Relaxed structures from a DFT study of ClF3 adsorbed on bare TiN(100)

They can include metastable forms and reference structures, such as a clean host or a free molecule. Learned potentials proposed many of the starting structures, and made any amorphous part.

A slab (ClF3N52Ti52), relaxed in r2SCAN+rVV10 with the first 52 atoms held:
108
Lattice="10.77 0 0 0 10.77 0 0 0 27" pbc="T T F"
N 0 0 5
Ti 2.071 0.414 5
N 4.142 0.828 5
Ti 6.213 1.243 5
N 8.285 1.657 5
Ti 10.356 2.071 5
N 1.657 2.485 5
Ti 3.728 2.9 5
N 5.799 3.314 5
Ti 7.87 3.728 5
N 9.941 4.142 5
Ti 1.243 4.557 5
N 3.314 4.971 5
Ti 5.385 5.385 5
N 7.456 5.799 5
Ti 9.527 6.213 5
N 0.828 6.628 5
Ti 2.9 7.042 5
N 4.971 7.456 5
Ti 7.042 7.87 5
N 9.113 8.285 5
Ti 0.414 8.699 5
N 2.485 9.113 5
Ti 4.557 9.527 5
N 6.628 9.941 5
Ti 8.699 10.356 5
Ti 0 0 7.112
N 2.071 0.414 7.112
Ti 4.142 0.828 7.112
N 6.213 1.243 7.112
Ti 8.285 1.657 7.112
N 10.356 2.071 7.112
Ti 1.657 2.485 7.112
N 3.728 2.9 7.112
Ti 5.799 3.314 7.112
N 7.87 3.728 7.112
Ti 9.941 4.142 7.112
N 1.243 4.557 7.112
Ti 3.314 4.971 7.112
N 5.385 5.385 7.112
Ti 7.456 5.799 7.112
N 9.527 6.213 7.112
Ti 0.828 6.628 7.112
N 2.9 7.042 7.112
Ti 4.971 7.456 7.112
N 7.042 7.87 7.112
Ti 9.113 8.285 7.112
N 0.414 8.699 7.112
Ti 2.485 9.113 7.112
N 4.557 9.527 7.112
Ti 6.628 9.941 7.112
N 8.699 10.356 7.112
N 0.001 -0.001 9.237
Ti 2.064 0.451 9.214
N 4.138 0.834 9.241
Ti 6.202 1.269 9.214
N 8.289 1.66 9.237
Ti 10.383 2.082 9.214
Ti 3.721 2.923 9.236
Ti 7.842 3.722 9.213
N 9.945 4.144 9.245
Ti 1.275 4.557 9.229
Ti 5.359 5.349 9.217
N 7.456 5.796 9.242
Ti 9.567 6.221 9.213
Ti 2.874 7.007 9.217
N 4.965 7.446 9.248
Ti 7.046 7.864 9.223
N 9.114 8.283 9.233
Ti 0.418 8.679 9.216
N 2.486 9.114 9.242
Ti 4.558 9.524 9.226
N 6.625 9.945 9.237
Ti 8.695 10.356 9.228
N 1.661 2.494 9.269
N 5.793 3.311 9.267
N 3.314 4.971 9.275
N 0.831 6.623 9.267
Ti 10.768 0.016 11.222
Ti 4.143 0.821 11.228
Ti 8.273 1.654 11.221
Ti 9.949 4.142 11.221
Ti 7.452 5.795 11.22
Ti 4.977 7.467 11.233
Ti 9.112 8.285 11.226
Ti 2.485 9.108 11.221
Ti 6.628 9.929 11.227
N 2.072 0.403 11.327
N 6.218 1.226 11.326
N 10.343 2.07 11.329
N 3.732 2.891 11.321
N 7.885 3.732 11.322
N 1.234 4.556 11.321
N 5.408 5.388 11.302
N 9.514 6.209 11.322
N 2.892 7.067 11.303
N 0.411 8.716 11.324
N 7.043 7.866 11.374
N 4.555 9.526 11.374
N 8.698 10.357 11.372
Ti 3.32 4.98 11.502
Ti 1.654 2.482 11.566
Ti 5.811 3.311 11.554
Ti 0.822 6.639 11.553
F 1.599 2.397 13.345
F 5.927 3.234 13.333
F 0.705 6.718 13.333
Cl 3.423 5.136 13.753

A slab (ClF3N52Ti52), relaxed in r2SCAN+rVV10 with the first 52 atoms held:
108
Lattice="10.77 0 0 0 10.77 0 0 0 27" pbc="T T F"
N 0 0 5
Ti 2.071 0.414 5
N 4.142 0.828 5
Ti 6.213 1.243 5
N 8.285 1.657 5
Ti 10.356 2.071 5
N 1.657 2.485 5
Ti 3.728 2.9 5
N 5.799 3.314 5
Ti 7.87 3.728 5
N 9.941 4.142 5
Ti 1.243 4.557 5
N 3.314 4.971 5
Ti 5.385 5.385 5
N 7.456 5.799 5
Ti 9.527 6.213 5
N 0.828 6.628 5
Ti 2.9 7.042 5
N 4.971 7.456 5
Ti 7.042 7.87 5
N 9.113 8.285 5
Ti 0.414 8.699 5
N 2.485 9.113 5
Ti 4.557 9.527 5
N 6.628 9.941 5
Ti 8.699 10.356 5
Ti 0 0 7.112
N 2.071 0.414 7.112
Ti 4.142 0.828 7.112
N 6.213 1.243 7.112
Ti 8.285 1.657 7.112
N 10.356 2.071 7.112
Ti 1.657 2.485 7.112
N 3.728 2.9 7.112
Ti 5.799 3.314 7.112
N 7.87 3.728 7.112
Ti 9.941 4.142 7.112
N 1.243 4.557 7.112
Ti 3.314 4.971 7.112
N 5.385 5.385 7.112
Ti 7.456 5.799 7.112
N 9.527 6.213 7.112
Ti 0.828 6.628 7.112
N 2.9 7.042 7.112
Ti 4.971 7.456 7.112
N 7.042 7.87 7.112
Ti 9.113 8.285 7.112
N 0.414 8.699 7.112
Ti 2.485 9.113 7.112
N 4.557 9.527 7.112
Ti 6.628 9.941 7.112
N 8.699 10.356 7.112
Ti 2.043 0.408 9.212
N 4.146 0.827 9.241
Ti 6.253 1.217 9.218
Ti 10.335 2.028 9.218
N 1.652 2.479 9.238
Ti 3.737 2.902 9.226
N 5.804 3.307 9.241
Ti 7.875 3.702 9.212
N 9.942 4.137 9.245
Ti 1.245 4.548 9.226
N 3.314 4.97 9.233
Ti 5.382 5.391 9.226
N 7.456 5.804 9.241
Ti 9.523 6.239 9.213
N 0.824 6.633 9.239
Ti 2.892 7.037 9.226
N 4.977 7.46 9.239
Ti 7.066 7.912 9.214
Ti 0.372 8.722 9.214
N 2.482 9.112 9.243
Ti 4.585 9.532 9.212
Ti 8.699 10.355 9.244
N 8.287 1.649 9.275
N 9.111 8.29 9.27
N 6.635 9.943 9.271
N 10.763 10.766 9.272
Ti 4.149 0.827 11.219
Ti 1.665 2.484 11.224
Ti 5.8 3.322 11.232
Ti 9.941 4.137 11.227
Ti 3.315 4.969 11.232
Ti 7.457 5.799 11.219
Ti 0.83 6.615 11.225
Ti 4.961 7.454 11.224
Ti 2.481 9.112 11.219
N 2.089 0.416 11.319
N 6.198 1.244 11.31
N 10.367 2.079 11.311
N 7.867 3.752 11.299
N 9.53 6.194 11.322
N 7.036 7.857 11.309
N 0.427 8.69 11.311
N 4.538 9.523 11.319
N 8.698 10.355 11.325
N 3.731 2.896 11.373
N 1.242 4.552 11.374
N 5.387 5.386 11.374
N 2.898 7.042 11.374
Ti 8.28 1.675 11.496
Ti 9.115 8.276 11.549
Ti 0.006 0.001 11.559
Ti 6.622 9.939 11.559
F 9.136 8.187 13.326
F 6.508 9.881 13.332
F 0.131 10.766 13.332
Cl 8.232 1.894 13.763

A slab (ClF3N52Ti52), relaxed in r2SCAN+rVV10 with the first 52 atoms held:
108
Lattice="10.77 0 0 0 10.77 0 0 0 27" pbc="T T F"
N 0 0 5
Ti 2.071 0.414 5
N 4.142 0.828 5
Ti 6.213 1.243 5
N 8.285 1.657 5
Ti 10.356 2.071 5
N 1.657 2.485 5
Ti 3.728 2.9 5
N 5.799 3.314 5
Ti 7.87 3.728 5
N 9.941 4.142 5
Ti 1.243 4.557 5
N 3.314 4.971 5
Ti 5.385 5.385 5
N 7.456 5.799 5
Ti 9.527 6.213 5
N 0.828 6.628 5
Ti 2.9 7.042 5
N 4.971 7.456 5
Ti 7.042 7.87 5
N 9.113 8.285 5
Ti 0.414 8.699 5
N 2.485 9.113 5
Ti 4.557 9.527 5
N 6.628 9.941 5
Ti 8.699 10.356 5
Ti 0 0 7.112
N 2.071 0.414 7.112
Ti 4.142 0.828 7.112
N 6.213 1.243 7.112
Ti 8.285 1.657 7.112
N 10.356 2.071 7.112
Ti 1.657 2.485 7.112
N 3.728 2.9 7.112
Ti 5.799 3.314 7.112
N 7.87 3.728 7.112
Ti 9.941 4.142 7.112
N 1.243 4.557 7.112
Ti 3.314 4.971 7.112
N 5.385 5.385 7.112
Ti 7.456 5.799 7.112
N 9.527 6.213 7.112
Ti 0.828 6.628 7.112
N 2.9 7.042 7.112
Ti 4.971 7.456 7.112
N 7.042 7.87 7.112
Ti 9.113 8.285 7.112
N 0.414 8.699 7.112
Ti 2.485 9.113 7.112
N 4.557 9.527 7.112
Ti 6.628 9.941 7.112
N 8.699 10.356 7.112
Ti 2.107 0.388 9.216
Ti 6.187 1.23 9.214
N 8.28 1.654 9.237
Ti 10.361 2.075 9.223
N 1.66 2.486 9.242
Ti 3.733 2.871 9.213
N 5.796 3.317 9.237
Ti 7.87 3.724 9.228
N 9.943 4.143 9.233
Ti 1.235 4.596 9.213
N 3.312 4.974 9.245
Ti 5.374 5.412 9.214
N 7.457 5.8 9.237
Ti 9.547 6.217 9.216
Ti 2.899 7.074 9.23
Ti 7.005 7.863 9.214
N 9.112 8.285 9.242
Ti 0.449 8.673 9.217
Ti 4.534 9.52 9.236
N 6.622 9.937 9.242
Ti 8.702 10.357 9.227
N 0.011 10.763 9.248
N 4.144 0.822 9.268
N 0.834 6.63 9.267
N 4.963 7.46 9.269
N 2.486 9.113 9.275
Ti 10.76 0.005 11.233
Ti 8.298 1.657 11.227
Ti 1.66 2.481 11.22
Ti 5.802 3.302 11.221
Ti 9.941 4.141 11.226
Ti 3.314 4.978 11.221
Ti 7.44 5.796 11.221
Ti 9.118 8.283 11.221
Ti 6.636 9.941 11.228
N 2.067 0.436 11.302
N 6.229 1.247 11.326
N 3.724 2.914 11.322
N 1.247 4.543 11.322
N 5.386 5.371 11.329
N 9.51 6.209 11.323
N 2.9 7.032 11.321
N 7.053 7.871 11.327
N 0.39 8.691 11.303
N 4.566 9.531 11.321
N 10.36 2.072 11.374
N 7.869 3.727 11.372
N 8.7 10.354 11.374
Ti 2.476 9.118 11.501
Ti 4.144 0.839 11.553
Ti 0.817 6.62 11.553
Ti 4.974 7.453 11.566
F 4.218 0.953 13.333
F 0.739 6.505 13.332
F 5.062 7.395 13.345
Cl 2.321 9.225 13.753

A slab (ClF3N52Ti52), relaxed in rev-vdW-DF2 with the first 52 atoms held:
108
Lattice="10.7851 0 0 0 10.7851 0 0 0 27.0378" pbc="T T F"
N 0 0 5.007
Ti 2.074 0.415 5.007
N 4.148 0.829 5.007
Ti 6.222 1.245 5.007
N 8.297 1.659 5.007
Ti 10.37 2.074 5.007
N 1.659 2.489 5.007
Ti 3.733 2.904 5.007
N 5.807 3.319 5.007
Ti 7.881 3.733 5.007
N 9.955 4.148 5.007
Ti 1.245 4.563 5.007
N 3.319 4.978 5.007
Ti 5.393 5.393 5.007
N 7.466 5.807 5.007
Ti 9.54 6.222 5.007
N 0.829 6.637 5.007
Ti 2.904 7.052 5.007
N 4.978 7.466 5.007
Ti 7.052 7.881 5.007
N 9.126 8.297 5.007
Ti 0.415 8.711 5.007
N 2.489 9.126 5.007
Ti 4.563 9.54 5.007
N 6.637 9.955 5.007
Ti 8.711 10.37 5.007
Ti 0 0 7.122
N 2.074 0.415 7.122
Ti 4.148 0.829 7.122
N 6.222 1.245 7.122
Ti 8.297 1.659 7.122
N 10.37 2.074 7.122
Ti 1.659 2.489 7.122
N 3.733 2.904 7.122
Ti 5.807 3.319 7.122
N 7.881 3.733 7.122
Ti 9.955 4.148 7.122
N 1.245 4.563 7.122
Ti 3.319 4.978 7.122
N 5.393 5.393 7.122
Ti 7.466 5.807 7.122
N 9.54 6.222 7.122
Ti 0.829 6.637 7.122
N 2.904 7.052 7.122
Ti 4.978 7.466 7.122
N 7.052 7.881 7.122
Ti 9.126 8.297 7.122
N 0.415 8.711 7.122
Ti 2.489 9.126 7.122
N 4.563 9.54 7.122
Ti 6.637 9.955 7.122
N 8.711 10.37 7.122
Ti 2.048 0.404 9.225
Ti 6.232 1.218 9.225
Ti 10.377 2.043 9.228
Ti 3.733 2.904 9.236
Ti 7.875 3.764 9.228
Ti 1.235 4.586 9.226
Ti 5.419 5.402 9.225
Ti 9.537 6.226 9.233
Ti 2.876 7.045 9.23
Ti 7.057 7.882 9.234
Ti 0.41 8.714 9.234
Ti 4.594 9.547 9.228
Ti 8.711 10.365 9.234
N 4.145 0.828 9.252
N 8.297 1.664 9.254
N 1.657 2.491 9.251
N 5.809 3.315 9.253
N 9.954 4.144 9.255
N 3.322 4.979 9.254
N 7.469 5.813 9.277
N 0.823 6.641 9.28
N 4.974 7.468 9.253
N 9.126 8.296 9.255
N 2.494 9.124 9.255
N 6.643 9.952 9.278
N 10.781 10.78 9.277
Ti 4.16 0.831 11.239
Ti 8.299 1.649 11.238
Ti 1.66 2.48 11.238
Ti 5.804 3.331 11.239
Ti 9.953 4.161 11.242
Ti 3.305 4.976 11.243
Ti 4.985 7.468 11.238
Ti 9.129 8.295 11.249
Ti 2.477 9.121 11.242
N 10.368 2.082 11.349
N 7.883 3.726 11.35
N 1.247 4.549 11.343
N 5.383 5.391 11.35
N 9.534 6.219 11.323
N 2.915 7.054 11.342
N 7.051 7.881 11.33
N 0.416 8.717 11.323
N 4.556 9.538 11.35
N 8.712 10.372 11.33
N 2.083 0.416 11.351
N 6.22 1.253 11.351
N 3.733 2.903 11.384
Ti 0.841 6.63 11.505
Ti 0.004 0.003 11.569
Ti 7.466 5.803 11.569
Ti 6.632 9.957 11.569
F 0.006 0.005 13.369
F 7.459 5.803 13.369
F 6.633 9.962 13.37
Cl 0.835 6.627 13.797

A slab (ClF3N52Ti52), relaxed in vdW-DF2 with the first 52 atoms held:
108
Lattice="11.0371 0 0 0 11.0371 0 0 0 27.6696" pbc="T T F"
N 0 0 5.124
Ti 2.122 0.424 5.124
N 4.245 0.849 5.124
Ti 6.367 1.274 5.124
N 8.491 1.698 5.124
Ti 10.613 2.122 5.124
N 1.698 2.547 5.124
Ti 3.821 2.972 5.124
N 5.943 3.396 5.124
Ti 8.065 3.821 5.124
N 10.188 4.245 5.124
Ti 1.274 4.67 5.124
N 3.396 5.094 5.124
Ti 5.519 5.519 5.124
N 7.641 5.943 5.124
Ti 9.763 6.367 5.124
N 0.849 6.792 5.124
Ti 2.972 7.217 5.124
N 5.094 7.641 5.124
Ti 7.217 8.065 5.124
N 9.339 8.491 5.124
Ti 0.424 8.915 5.124
N 2.547 9.339 5.124
Ti 4.67 9.763 5.124
N 6.792 10.188 5.124
Ti 8.915 10.613 5.124
Ti 0 0 7.288
N 2.122 0.424 7.288
Ti 4.245 0.849 7.288
N 6.367 1.274 7.288
Ti 8.491 1.698 7.288
N 10.613 2.122 7.288
Ti 1.698 2.547 7.288
N 3.821 2.972 7.288
Ti 5.943 3.396 7.288
N 8.065 3.821 7.288
Ti 10.188 4.245 7.288
N 1.274 4.67 7.288
Ti 3.396 5.094 7.288
N 5.519 5.519 7.288
Ti 7.641 5.943 7.288
N 9.763 6.367 7.288
Ti 0.849 6.792 7.288
N 2.972 7.217 7.288
Ti 5.094 7.641 7.288
N 7.217 8.065 7.288
Ti 9.339 8.491 7.288
N 0.424 8.915 7.288
Ti 2.547 9.339 7.288
N 4.67 9.763 7.288
Ti 6.792 10.188 7.288
N 8.915 10.613 7.288
Ti 2.085 0.408 9.446
Ti 6.384 1.235 9.446
Ti 10.62 2.079 9.45
Ti 1.258 4.705 9.448
Ti 5.556 5.534 9.445
N 4.242 0.847 9.48
N 8.492 1.703 9.481
N 1.696 2.549 9.478
Ti 3.821 2.972 9.454
N 5.945 3.393 9.48
Ti 8.058 3.864 9.45
N 10.186 4.24 9.482
N 3.399 5.096 9.48
N 7.644 5.95 9.483
Ti 9.761 6.375 9.463
N 0.841 6.797 9.492
Ti 2.93 7.208 9.453
N 5.09 7.643 9.48
Ti 7.224 8.067 9.461
N 9.339 8.49 9.479
Ti 0.417 8.917 9.463
N 2.552 9.337 9.482
Ti 4.713 9.772 9.45
N 6.799 10.183 9.485
Ti 8.915 10.605 9.461
N 11.033 11.031 9.483
Ti 4.264 0.85 11.504
Ti 8.495 1.681 11.503
Ti 1.698 2.531 11.503
Ti 5.941 3.416 11.504
Ti 10.182 4.263 11.506
Ti 3.378 5.091 11.507
Ti 5.108 7.642 11.503
Ti 9.341 8.49 11.514
Ti 2.529 9.337 11.507
N 2.126 0.426 11.608
N 6.366 1.276 11.607
N 10.611 2.123 11.606
N 3.821 2.97 11.636
N 8.066 3.82 11.608
N 1.276 4.662 11.601
N 5.515 5.516 11.607
N 9.756 6.363 11.586
N 2.977 7.219 11.601
N 7.215 8.065 11.592
N 0.427 8.922 11.586
N 4.67 9.762 11.607
N 8.915 10.616 11.593
Ti 0.867 6.784 11.841
Ti 0.005 0.007 11.895
Ti 7.64 5.935 11.895
Ti 6.782 10.19 11.894
F 0.009 0.009 13.718
F 7.632 5.934 13.718
F 6.784 10.197 13.718
Cl 0.858 6.782 14.155
